Relaxed surfaces of NiTe7Pd10Bi5 (P3m1)

Miller indices refer to the conventional cell with roughly a = 4.2 Å, c = 33.6 Å. A slab's termination, or an adsorbate's site, needn't be the most stable one. Unless it was free, the lattice is the bulk crystal's, which may come from another functional.

A (0001) slab (10 Bi, 2 Ni, 20 Pd and 14 Te atoms), relaxed in r2SCAN with the first 38 atoms held:
46
Lattice="4.2232 0 0 -2.1116 3.6574 0 0 0 78.5365" pbc="T T F"
Te 0 2.438 12.746
Pd 0 0 14.161
Bi 2.112 1.219 15.59
Pd 0 0 17.03
Te 0 2.438 18.463
Pd 0 0 19.872
Bi 2.112 1.219 21.304
Pd 0 0 22.764
Te 0 2.438 24.146
Ni 0 0 25.446
Te 2.112 1.219 26.741
Pd 0 0 28.128
Bi 0 2.438 29.591
Pd 0 0 31.015
Te 2.112 1.219 32.432
Pd 0 0 33.854
Bi 0 2.438 35.329
Pd 0 0 36.75
Te 2.112 1.219 37.95
Te 0 2.438 40.587
Pd 0 0 41.783
Bi 2.112 1.219 43.21
Pd 0 0 44.68
Te 0 2.438 46.103
Pd 0 0 47.518
Bi 2.112 1.219 48.947
Pd 0 0 50.387
Te 0 2.438 51.82
Pd 0 0 53.229
Bi 2.112 1.219 54.661
Pd 0 0 56.121
Te 0 2.438 57.503
Ni 0 0 58.803
Te 2.112 1.219 60.098
Pd 0 0 61.485
Bi 0 2.438 62.948
Pd 0 0 64.372
Te 2.112 1.219 65.789
Te 0 2.438 7.26
Pd 0 0 8.413
Bi 2.112 1.219 9.845
Pd 0 0 11.323
Pd 0 0 67.212
Bi 0 2.438 68.691
Pd 0 0 70.121
Te 2.112 1.219 71.278
